Relaxed crystal structures

Ni3B (I-4), relaxed in r2SCAN:
{"group": "I-4", "cell": {"a": 8.353, "c": 4.149}, "sites": [["Ni", "8g", 0.0889, 0.1033, 0.2445], ["Ni", "8g", 0.3604, 0.0177, 0.9898], ["Ni", "8g", 0.1858, 0.2127, 0.729], ["B", "8g", 0.2892, 0.0259, 0.4894]]}

Ni11B8 (Pbam), relaxed in r2SCAN:
{"group": "Pbam", "cell": {"a": 10.646, "b": 9.958, "c": 2.991}, "sites": [["Ni", "2a", 0, 0, 0], ["Ni", "4g", 0.2869, 0.401, 0], ["Ni", "4g", 0.0419, 0.3883, 0], ["Ni", "4g", 0.1763, 0.1678, 0], ["Ni", "4h", 0.4827, 0.3024, 0.5], ["Ni", "4h", 0.3443, 0.0548, 0.5], ["B", "4h", 0.1314, 0.0287, 0.5], ["B", "4g", 0.3754, 0.2031, 0], ["B", "4h", 0.1486, 0.3349, 0.5], ["B", "4h", 0.296, 0.2519, 0.5]]}

Ni6B5 (Pnma), relaxed in r2SCAN:
{"group": "Pnma", "cell": {"a": 18.181, "b": 2.969, "c": 6.608}, "sites": [["Ni", "4c", 0.2825, 0.75, 0.7098], ["Ni", "4c", 0.3145, 0.75, 0.3235], ["Ni", "4c", 0.3319, 0.25, -0.0016], ["Ni", "4c", 0.3804, 0.25, 0.5773], ["Ni", "4c", 0.4471, 0.75, 0.0751], ["Ni", "4c", 0.4906, 0.75, 0.6586], ["B", "4c", 0.2555, 0.25, 0.5129], ["B", "4c", 0.3955, 0.25, 0.2637], ["B", "4c", 0.4267, 0.75, 0.3881], ["B", "4c", 0.3862, 0.75, 0.8093], ["B", "4c", 0.438, 0.25, 0.8494]]}

Ni5B4 (P21/m), relaxed in revTPSS:
{"group": "P2_1/m", "cell": {"a": 15.139, "b": 2.968, "c": 6.543, "beta": 98.75}, "sites": [["Ni", "2e", 0.0393, 0.75, 0.7638], ["Ni", "2e", 0.0978, 0.75, 0.3664], ["Ni", "2e", 0.1168, 0.25, 0.0492], ["Ni", "2e", 0.1574, 0.25, 0.676], ["Ni", "2e", 0.2357, 0.75, 0.2009], ["Ni", "2e", 0.2747, 0.75, 0.6028], ["Ni", "2e", 0.2964, 0.25, 0.9351], ["Ni", "2e", 0.3542, 0.25, 0.3741], ["Ni", "2e", 0.4361, 0.75, 0.9037], ["Ni", "2e", 0.4885, 0.75, 0.3377], ["B", "2e", 0.0203, 0.75, 0.0713], ["B", "2e", 0.0312, 0.25, 0.5329], ["B", "2e", 0.1901, 0.75, 0.8846], ["B", "2e", 0.2032, 0.25, 0.3883], ["B", "2e", 0.3618, 0.75, 0.1446], ["B", "2e", 0.3732, 0.25, 0.6955], ["B", "2e", 0.411, 0.75, 0.5809], ["B", "2e", 0.4254, 0.25, 0.1262]]}
